Relaxed structures: P63/mmc AuSn(0001) on Cmcm AgCuS(001)

3 cells of AuSn(0001) on 4 of AgCuS(001), with [01-10] along [1-10]; the film is strained by +4.8% and +3.3% in the plane and −2.4% along its normal. The learned potential PET-MAD placed the film on the substrate, for up to three pairs of terminations. DFT then relaxed up to 6 Å on each side of the interface, with the rest of the substrate held and the rest of the film rigid, and the same atoms of each slab alone.

The interface (24 Ag, 15 Au, 24 Cu, 24 S and 15 Sn atoms), relaxed in r2SCAN+rVV10:
102
Lattice="7.7853 0 0 -3.8096 6.7895 0 0 0 50.4" pbc="T T F"
S 0.767 6.334 7.399
S 2.717 3.165 7.467
S -3.275 6.316 7.46
Cu 1.419 1.466 7.751
Cu 4.026 1.543 7.907
Cu -1.249 5.889 7.948
Cu 2.586 5.333 7.954
Ag 4.674 4.073 9.211
Ag 7.481 0.446 9.565
Ag 1.484 3.445 9.571
Ag 0.589 6.497 9.904
S 2.595 0.761 11.605
Cu 4.434 2.026 11.617
Cu -1.413 5.327 11.603
S 6.414 0.891 11.699
Cu 0.664 1.894 11.666
S 0.548 4.159 11.696
S 4.438 4.245 11.683
Cu 2.44 5.416 11.684
Ag 0 0 13.57
Ag 3.893 0 13.57
Ag -1.905 3.395 13.57
Ag 1.988 3.395 13.57
Cu 1.232 1.558 15.598
Cu 5.125 1.558 15.598
S -0.73 2.707 15.598
S 3.162 2.707 15.598
Cu -0.673 4.953 15.598
Cu 3.22 4.953 15.598
S -2.635 6.102 15.598
S 1.258 6.102 15.598
Ag 0 0 17.626
Ag 3.893 0 17.626
Ag -1.905 3.395 17.626
Ag 1.988 3.395 17.626
S 2.718 0.688 19.654
S 6.611 0.688 19.654
Cu 0.756 1.837 19.654
Cu 4.648 1.837 19.654
S 0.813 4.083 19.654
S 4.706 4.083 19.654
Cu -1.149 5.232 19.654
Cu 2.744 5.232 19.654
Ag 0 0 21.682
Ag 3.893 0 21.682
Ag -1.905 3.395 21.682
Ag 1.988 3.395 21.682
Cu 1.232 1.558 23.71
Cu 5.125 1.558 23.71
S -0.73 2.707 23.71
S 3.162 2.707 23.71
Cu -0.673 4.953 23.71
Cu 3.22 4.953 23.71
S -2.635 6.102 23.71
S 1.258 6.102 23.71
Ag 0.043 0.125 25.801
Ag 0.079 6.725 25.811
Ag 2.046 3.177 25.86
Ag -1.672 3.413 25.878
S 4.243 4.461 27.221
S 6.208 1.04 27.526
S 0.46 4.195 27.5
Cu 4.181 2.225 27.63
S 2.427 0.76 27.657
Cu 2.178 5.625 27.765
Cu 0.505 1.927 27.928
Cu -1.503 5.26 28.105
Ag 4.109 0.113 29.513
Ag 4.106 4.604 29.671
Ag 5.924 2.4 29.964
Ag 1.306 4.132 30.029
S 0.557 1.706 30.502
Au -1.25 5.042 30.937
Au 3.352 2.318 31.097
Au 2.529 6.402 31.086
Sn 4.153 4.613 32.519
Sn 4.054 0.067 32.56
Sn 0.251 2.3 32.921
Au 6.639 0.099 33.825
Au 2.848 2.411 33.836
Au -1.046 4.613 33.756
Sn 1.519 0.08 35.207
Sn 5.42 2.37 35.246
Sn 1.568 4.652 35.236
Au 6.708 0.051 36.554
Au 2.843 2.314 36.554
Au -1.022 4.577 36.554
Sn 4.106 0.044 37.917
Sn 0.241 2.307 37.917
Sn 4.161 4.57 37.917
Au 6.706 0.054 39.297
Au 2.841 2.318 39.297
Au -1.024 4.581 39.297
Sn 1.524 0.063 40.639
Sn 5.445 2.326 40.639
Sn 1.579 4.589 40.639
Au 6.709 0.053 42.105
Au 2.844 2.317 42.105
Au -1.021 4.58 42.105
Sn 4.104 0.037 43.036
Sn 0.238 2.3 43.036
Sn 4.159 4.564 43.036

The slab of Cmcm AgCuS(001) alone (24 Ag, 24 Cu and 24 S atoms), relaxed in r2SCAN+rVV10:
72
Lattice="7.7853 0 0 -3.8096 6.7895 0 0 0 38.4" pbc="T T F"
S 0.767 6.334 7.12
S 2.717 3.165 7.188
S -3.275 6.316 7.182
Cu 1.419 1.466 7.472
Cu 4.026 1.543 7.629
Cu 2.586 5.333 7.676
Cu -1.249 5.889 7.669
Ag 4.674 4.073 8.932
Ag 7.481 0.446 9.286
Ag 1.484 3.445 9.292
Ag 0.589 6.497 9.626
S 2.595 0.761 11.327
Cu 4.434 2.026 11.338
Cu -1.413 5.327 11.324
S 6.414 0.891 11.42
Cu 0.664 1.894 11.387
S 0.548 4.159 11.417
S 4.438 4.245 11.404
Cu 2.44 5.416 11.406
Ag 0 0 13.291
Ag 3.893 0 13.291
Ag -1.905 3.395 13.291
Ag 1.988 3.395 13.291
Cu 1.232 1.558 15.319
Cu 5.125 1.558 15.319
S -0.73 2.707 15.319
S 3.162 2.707 15.319
Cu -0.673 4.953 15.319
Cu 3.22 4.953 15.319
S -2.635 6.102 15.319
S 1.258 6.102 15.319
Ag 0 0 17.347
Ag 3.893 0 17.347
Ag -1.905 3.395 17.347
Ag 1.988 3.395 17.347
S 2.718 0.688 19.375
S 6.611 0.688 19.375
Cu 0.756 1.837 19.375
Cu 4.648 1.837 19.375
S 0.813 4.083 19.375
S 4.706 4.083 19.375
Cu -1.149 5.232 19.375
Cu 2.744 5.232 19.375
Ag 0 0 21.403
Ag 3.893 0 21.403
Ag -1.905 3.395 21.403
Ag 1.988 3.395 21.403
Cu 1.232 1.558 23.431
Cu 5.125 1.558 23.431
S -0.73 2.707 23.431
S 3.162 2.707 23.431
Cu -0.673 4.953 23.431
Cu 3.22 4.953 23.431
S -2.635 6.102 23.431
S 1.258 6.102 23.431
Ag 3.599 0.17 25.362
Ag 5.728 3.484 25.438
Ag 2.109 3.323 25.541
Ag -3.684 6.718 25.54
S 6.25 0.926 27.115
S 0.438 4.283 27.133
Cu 0.448 2.018 27.32
Cu 4.248 2.114 27.301
Cu -1.58 5.438 27.3
S 4.247 4.353 27.437
Cu 2.272 5.515 27.377
S 2.385 0.879 27.516
Ag 0.38 6.608 29.014
Ag 6.516 1.336 29.492
Ag 0.188 3.831 29.505
Ag 5.137 3.816 29.615
S -1.136 2.922 31.279

The strained slab of P63/mmc AuSn(0001) alone (15 Au and 15 Sn atoms), relaxed in r2SCAN+rVV10:
30
Lattice="7.7853 0 0 -3.8096 6.7895 0 0 0 25.6" pbc="T T F"
Sn 1.474 0.056 7.197
Sn 5.413 2.306 7.195
Sn 1.531 4.568 7.205
Au 4.078 0.061 7.987
Au 0.216 2.319 8.047
Au 4.142 4.581 7.975
Au 6.673 0.043 9.098
Au 2.838 2.338 9.101
Au -1.055 4.612 9.101
Sn 1.498 0.08 10.502
Sn 5.427 2.337 10.501
Sn 1.554 4.599 10.507
Au 6.678 0.049 11.86
Au 2.813 2.312 11.86
Au -1.052 4.575 11.86
Sn 4.076 0.041 13.223
Sn 0.211 2.304 13.223
Sn 4.131 4.568 13.223
Au 6.676 0.052 14.603
Au 2.811 2.315 14.603
Au -1.054 4.578 14.603
Sn 1.494 0.06 15.945
Sn 5.415 2.324 15.945
Sn 1.55 4.587 15.945
Au 6.679 0.051 17.411
Au 2.814 2.314 17.411
Au -1.05 4.577 17.411
Sn 4.074 0.035 18.342
Sn 0.209 2.298 18.342
Sn 4.129 4.561 18.342

The interface (24 Ag, 15 Au, 24 Cu, 24 S and 15 Sn atoms), relaxed in r2SCAN+rVV10:
102
Lattice="7.7853 0 0 -3.8096 6.7895 0 0 0 50.4" pbc="T T F"
S 5.545 0.659 7
S 2.13 3.212 7.061
Cu 3.808 1.879 7.23
Cu 1.908 5.345 7.31
Ag 6.678 1.27 9.029
Ag 3.664 3.817 9.013
Ag 0.832 3.515 9.067
Ag 4.08 0.007 9.178
S 2.532 0.817 11.067
Cu 0.56 1.897 11.229
Cu -1.483 5.413 11.233
Cu 2.264 5.489 11.241
Cu 4.327 2.146 11.296
S 0.417 4.198 11.337
S 4.33 4.389 11.256
S 6.297 0.944 11.414
Ag 0 0 13.115
Ag 3.893 0 13.115
Ag -1.905 3.395 13.115
Ag 1.988 3.395 13.115
Cu 1.232 1.558 15.143
Cu 5.125 1.558 15.143
S -0.73 2.707 15.143
S 3.162 2.707 15.143
Cu -0.673 4.953 15.143
Cu 3.22 4.953 15.143
S -2.635 6.102 15.143
S 1.258 6.102 15.143
Ag 0 0 17.171
Ag 3.893 0 17.171
Ag -1.905 3.395 17.171
Ag 1.988 3.395 17.171
S 2.718 0.688 19.2
S 6.611 0.688 19.2
Cu 0.756 1.837 19.2
Cu 4.648 1.837 19.2
S 0.813 4.083 19.2
S 4.706 4.083 19.2
Cu -1.149 5.232 19.2
Cu 2.744 5.232 19.2
Ag 0 0 21.228
Ag 3.893 0 21.228
Ag -1.905 3.395 21.228
Ag 1.988 3.395 21.228
Cu 1.232 1.558 23.256
Cu 5.125 1.558 23.256
S -0.73 2.707 23.256
S 3.162 2.707 23.256
Cu -0.673 4.953 23.256
Cu 3.22 4.953 23.256
S -2.635 6.102 23.256
S 1.258 6.102 23.256
Ag 0 0 25.284
Ag 3.893 0 25.284
Ag -1.905 3.395 25.284
Ag 1.988 3.395 25.284
S 2.27 0.889 26.881
S 6.179 0.948 26.982
S 4.362 4.333 27.033
Cu 0.325 2.098 27.131
Cu 4.185 2.094 27.073
Cu -1.426 5.413 27.199
Cu 2.389 5.478 27.154
S 0.507 4.294 27.401
Ag 2.856 1.078 29.304
Ag 5.627 0.685 29.424
Ag 3.994 3.642 29.492
S -3.223 6.514 29.687
Ag 1.24 4.49 29.924
Cu 0.406 1.859 30.262
Cu -1.572 5.22 30.371
S -1.371 3.056 30.698
Au 2.627 2.529 31.607
Au 3.119 6.005 31.555
Au 0.227 6.719 31.577
Sn 1.496 0.046 33.015
Sn 5.359 2.373 33.001
Sn 1.374 4.563 33.103
Au 6.601 0.107 34.17
Au -1.187 4.579 34.173
Au 2.664 2.317 34.304
Sn 0.064 2.285 35.645
Sn 4.065 4.604 35.61
Sn 4.005 0.011 35.675
Au 6.622 0.059 36.976
Au 2.757 2.322 36.976
Au -1.108 4.586 36.976
Sn 1.435 0.069 38.339
Sn 5.355 2.332 38.339
Sn 1.49 4.595 38.339
Au 6.618 0.059 39.718
Au 2.753 2.322 39.718
Au -1.112 4.585 39.718
Sn 4.02 0.048 41.061
Sn 0.155 2.311 41.061
Sn 4.075 4.574 41.061
Au 6.62 0.057 42.526
Au 2.755 2.32 42.526
Au -1.109 4.583 42.526
Sn 1.439 0.074 43.458
Sn 5.36 2.337 43.458
Sn 1.495 4.6 43.458

The slab of Cmcm AgCuS(001) alone (24 Ag, 24 Cu and 24 S atoms), relaxed in r2SCAN+rVV10:
72
Lattice="7.7853 0 0 -3.8096 6.7895 0 0 0 38.4" pbc="T T F"
S 5.545 0.659 7.003
S 2.13 3.212 7.063
Cu 3.808 1.879 7.232
Cu 1.908 5.345 7.312
Ag 6.678 1.27 9.031
Ag 3.664 3.817 9.015
Ag 0.832 3.515 9.069
Ag 4.08 0.007 9.181
S 2.532 0.817 11.069
Cu 0.56 1.897 11.231
Cu -1.483 5.413 11.235
Cu 2.264 5.489 11.243
Cu 4.327 2.146 11.299
S 0.417 4.198 11.339
S 4.33 4.389 11.258
S 6.297 0.944 11.416
Ag 0 0 13.117
Ag 3.893 0 13.117
Ag -1.905 3.395 13.117
Ag 1.988 3.395 13.117
Cu 1.232 1.558 15.146
Cu 5.125 1.558 15.146
S -0.73 2.707 15.146
S 3.162 2.707 15.146
Cu -0.673 4.953 15.146
Cu 3.22 4.953 15.146
S -2.635 6.102 15.146
S 1.258 6.102 15.146
Ag 0 0 17.174
Ag 3.893 0 17.174
Ag -1.905 3.395 17.174
Ag 1.988 3.395 17.174
S 2.718 0.688 19.202
S 6.611 0.688 19.202
Cu 0.756 1.837 19.202
Cu 4.648 1.837 19.202
S 0.813 4.083 19.202
S 4.706 4.083 19.202
Cu -1.149 5.232 19.202
Cu 2.744 5.232 19.202
Ag 0 0 21.23
Ag 3.893 0 21.23
Ag -1.905 3.395 21.23
Ag 1.988 3.395 21.23
Cu 1.232 1.558 23.258
Cu 5.125 1.558 23.258
S -0.73 2.707 23.258
S 3.162 2.707 23.258
Cu -0.673 4.953 23.258
Cu 3.22 4.953 23.258
S -2.635 6.102 23.258
S 1.258 6.102 23.258
Ag 0 0 25.286
Ag 3.893 0 25.286
Ag -1.905 3.395 25.286
Ag 1.988 3.395 25.286
S 2.429 0.947 26.986
Cu 0.43 2.156 27.132
S 4.362 4.174 27.107
Cu 4.5 1.853 27.198
S 0.464 4.389 27.159
Cu 2.451 5.378 27.164
Cu -1.615 5.502 27.186
S 6.474 0.786 27.372
Ag -3.555 6.705 29.225
Ag 2.854 1.165 29.373
Ag 4.769 3.426 29.365
Ag -0.215 3.777 29.395
Cu -0.041 1.824 31.148
Cu -1.924 5.294 31.079
S 1.694 0.604 31.407
S -1.714 3.162 31.377

The interface (24 Ag, 15 Au, 24 Cu, 24 S and 15 Sn atoms), relaxed in r2SCAN+rVV10:
102
Lattice="7.7853 0 0 -3.8096 6.7895 0 0 0 50.4" pbc="T T F"
S 5.107 3.822 6.589
Ag -1.175 2.937 8.25
Ag 3.758 2.965 8.378
Ag -2.551 5.434 8.368
Ag 3.594 0.185 8.901
S -0.253 2.425 10.412
S 1.624 5.888 10.355
Cu 1.709 1.283 10.507
Cu 5.582 1.326 10.612
Cu -0.241 4.658 10.61
Cu 3.56 4.763 10.581
S -2.236 5.858 10.75
S 3.573 2.494 10.763
Ag 7.72 0.065 12.356
Ag -1.742 3.297 12.429
Ag 1.898 3.424 12.359
Ag 0.401 6.599 12.512
S 2.718 0.688 14.436
S 6.611 0.688 14.436
Cu 0.756 1.837 14.436
Cu 4.648 1.837 14.436
S 0.813 4.083 14.436
S 4.706 4.083 14.436
Cu -1.149 5.232 14.436
Cu 2.744 5.232 14.436
Ag 0 0 16.464
Ag 3.893 0 16.464
Ag -1.905 3.395 16.464
Ag 1.988 3.395 16.464
Cu 1.232 1.558 18.492
Cu 5.125 1.558 18.492
S -0.73 2.707 18.492
S 3.162 2.707 18.492
Cu -0.673 4.953 18.492
Cu 3.22 4.953 18.492
S -2.635 6.102 18.492
S 1.258 6.102 18.492
Ag 0 0 20.521
Ag 3.893 0 20.521
Ag -1.905 3.395 20.521
Ag 1.988 3.395 20.521
S 2.718 0.688 22.549
S 6.611 0.688 22.549
Cu 0.756 1.837 22.549
Cu 4.648 1.837 22.549
S 0.813 4.083 22.549
S 4.706 4.083 22.549
Cu -1.149 5.232 22.549
Cu 2.744 5.232 22.549
Ag 0 0 24.577
Ag 3.893 0 24.577
Ag -1.905 3.395 24.577
Ag 1.988 3.395 24.577
Cu 5.449 1.424 26.447
S -0.375 2.5 26.404
S 3.465 2.571 26.37
Cu -0.416 4.737 26.447
S -2.385 5.9 26.41
Cu 1.614 1.331 26.463
Cu 3.4 4.84 26.506
S 1.457 5.976 26.527
Ag 3.609 0.153 28.285
Ag -1.244 3.031 28.749
Ag 3.727 3.047 28.828
Ag -2.602 5.481 28.908
S 7.131 0.431 29.668
S 1.306 3.709 29.701
Cu 1.294 1.456 30.196
Cu 5.101 1.221 30.263
Cu -0.31 5.054 30.414
Cu 2.969 5.114 30.464
S 3.144 0.387 30.928
Au 5.186 3.742 31.172
Au 6.867 0.475 32.117
Au 1.65 3.502 32.127
Sn -0.819 3.083 33.188
Sn 3.828 4.943 33.31
Sn 3.501 0.705 33.625
Au 6.124 0.788 34.643
Au -1.579 5.29 34.632
Au 2.298 3.009 34.654
Sn 0.929 0.752 36.001
Sn 1.015 5.254 35.992
Sn 4.906 3.041 36.097
Au 6.123 0.701 37.38
Au 2.258 2.964 37.38
Au -1.607 5.228 37.38
Sn 3.521 0.694 38.743
Sn -0.344 2.957 38.743
Sn 3.576 5.22 38.743
Au 6.121 0.705 40.122
Au 2.256 2.968 40.122
Au -1.609 5.231 40.122
Sn 0.939 0.713 41.465
Sn 4.86 2.976 41.465
Sn 0.995 5.239 41.465
Au 6.124 0.704 42.93
Au 2.259 2.967 42.93
Au -1.606 5.23 42.93
Sn 3.519 0.688 43.862
Sn -0.346 2.951 43.862
Sn 3.574 5.214 43.862

The slab of Cmcm AgCuS(001) alone (24 Ag, 24 Cu and 24 S atoms), relaxed in r2SCAN+rVV10:
72
Lattice="7.7853 0 0 -3.8096 6.7895 0 0 0 38.4" pbc="T T F"
S 5.107 3.822 7.2
Ag -1.175 2.937 8.861
Ag 3.758 2.965 8.99
Ag -2.551 5.434 8.979
Ag 3.594 0.185 9.513
S -0.253 2.425 11.024
S 1.624 5.888 10.967
Cu 1.709 1.283 11.118
Cu 5.582 1.326 11.224
Cu -0.241 4.658 11.222
Cu 3.56 4.763 11.192
S 3.573 2.494 11.375
S -2.236 5.858 11.361
Ag 7.72 0.065 12.968
Ag -1.742 3.297 13.041
Ag 1.898 3.424 12.971
Ag 0.401 6.599 13.124
S 2.718 0.688 15.048
S 6.611 0.688 15.048
Cu 0.756 1.837 15.048
Cu 4.648 1.837 15.048
S 0.813 4.083 15.048
S 4.706 4.083 15.048
Cu -1.149 5.232 15.048
Cu 2.744 5.232 15.048
Ag 0 0 17.076
Ag 3.893 0 17.076
Ag -1.905 3.395 17.076
Ag 1.988 3.395 17.076
Cu 1.232 1.558 19.104
Cu 5.125 1.558 19.104
S -0.73 2.707 19.104
S 3.162 2.707 19.104
Cu -0.673 4.953 19.104
Cu 3.22 4.953 19.104
S -2.635 6.102 19.104
S 1.258 6.102 19.104
Ag 0 0 21.132
Ag 3.893 0 21.132
Ag -1.905 3.395 21.132
Ag 1.988 3.395 21.132
S 2.718 0.688 23.16
S 6.611 0.688 23.16
Cu 0.756 1.837 23.16
Cu 4.648 1.837 23.16
S 0.813 4.083 23.16
S 4.706 4.083 23.16
Cu -1.149 5.232 23.16
Cu 2.744 5.232 23.16
Ag 0 0 25.189
Ag 3.893 0 25.189
Ag -1.905 3.395 25.189
Ag 1.988 3.395 25.189
Cu 1.513 1.396 27.047
S -0.443 2.541 27.037
S 3.428 2.593 27.028
S -2.404 5.931 27.028
Cu 5.406 1.429 27.064
Cu -0.424 4.774 27.069
S 1.495 5.964 27.099
Cu 3.442 4.825 27.425
Ag 3.447 0.269 28.665
Ag -1.044 2.908 29.562
Ag 3.887 2.961 29.678
Ag -2.491 5.363 29.681
Cu 2.644 5.3 30.173
Cu 1.46 1.439 30.288
S 7.307 0.437 30.602
S 1.383 3.617 30.62
Cu 5.207 0.826 30.673
Cu 0.017 5.26 30.677
S 3.17 0.438 31.283
